Relaxed surfaces of MnCuIr4Ba4 (P2/m)

Miller indices refer to the conventional cell with roughly a = 7.7 Å, b = 4.5 Å, c = 9.4 Å, beta = 90.3°. A slab's termination, or an adsorbate's site, needn't be the most stable one. Unless it was free, the lattice is the bulk crystal's, which may come from another functional.

A (001) slab (16 Ba, 4 Cu, 16 Ir and 4 Mn atoms, net moment 1.3 μB), relaxed in r2SCAN:
40
Lattice="8.9571 0 0 4.4738 7.7598 0 0 0 30.5917" pbc="T T F"
Ba 3.922 2.266 7.948
Ba 8.432 2.276 7.928
Ba 10.638 6.146 7.932
Ba 6.184 6.168 7.928
Ir 1.699 0.981 10.334
Ir 6.16 0.971 10.298
Ir 3.918 4.851 10.298
Ir 8.415 4.862 10.35
Mn 6.163 3.561 10.506
Cu 10.641 3.561 10.542
Cu 8.399 7.44 10.542
Mn 12.878 7.441 10.502
Ir 3.91 2.259 10.737
Ir 10.628 6.141 10.737
Ir 8.409 2.269 10.751
Ir 6.166 6.152 10.751
Ba 6.124 0.951 13.15
Ba 3.883 4.83 13.15
Ba 1.677 0.969 13.163
Ba 8.403 4.855 13.169
Ba 3.266 1.887 17.428
Ba 7.776 1.905 17.442
Ba 5.534 5.785 17.442
Ba 9.971 5.761 17.422
Ir 5.491 0.587 19.84
Ir 3.251 4.464 19.84
Ir 1.033 0.597 19.855
Ir 7.745 4.475 19.855
Mn 5.496 3.175 20.09
Cu 9.974 3.176 20.05
Cu 7.733 7.055 20.05
Mn 12.21 7.055 20.085
Ir 9.959 5.754 20.242
Ir 3.244 1.874 20.258
Ir 7.74 1.884 20.293
Ir 5.499 5.764 20.293
Ba 1.021 0.59 22.644
Ba 5.468 0.58 22.663
Ba 3.233 4.447 22.663
Ba 7.736 4.47 22.659
